Relaxed structures: Fe3Sn2 with Pt on 6 of 12 Fe sites

The cell and atoms relaxed within their starting symmetry. The learned potential PET-MAD chose the sites of any additives.

The crystal (Fe6Pt6Sn8), relaxed in r2SCAN:
{"group": "C2", "cell": {"a": 14.155, "b": 5.54, "c": 9.541, "beta": 102.33}, "sites": [["Fe", "4c", 0.1716, 0.2719, 0.786], ["Fe", "4c", 0.1729, 0.4732, 0.5592], ["Fe", "4c", 0.1784, 0.225, 0.3097], ["Pt", "4c", 0.1501, 0.7495, 0.7937], ["Pt", "4c", 0.1551, 0.045, 0.0463], ["Pt", "4c", 0.1565, 0.7336, 0.3013], ["Sn", "4c", 0.0012, 0.0182, 0.1753], ["Sn", "4c", 0.0034, 0.4742, 0.3425], ["Sn", "4c", 0.1638, 0.9874, 0.5534], ["Sn", "4c", 0.171, 0.5219, 0.0503]]}
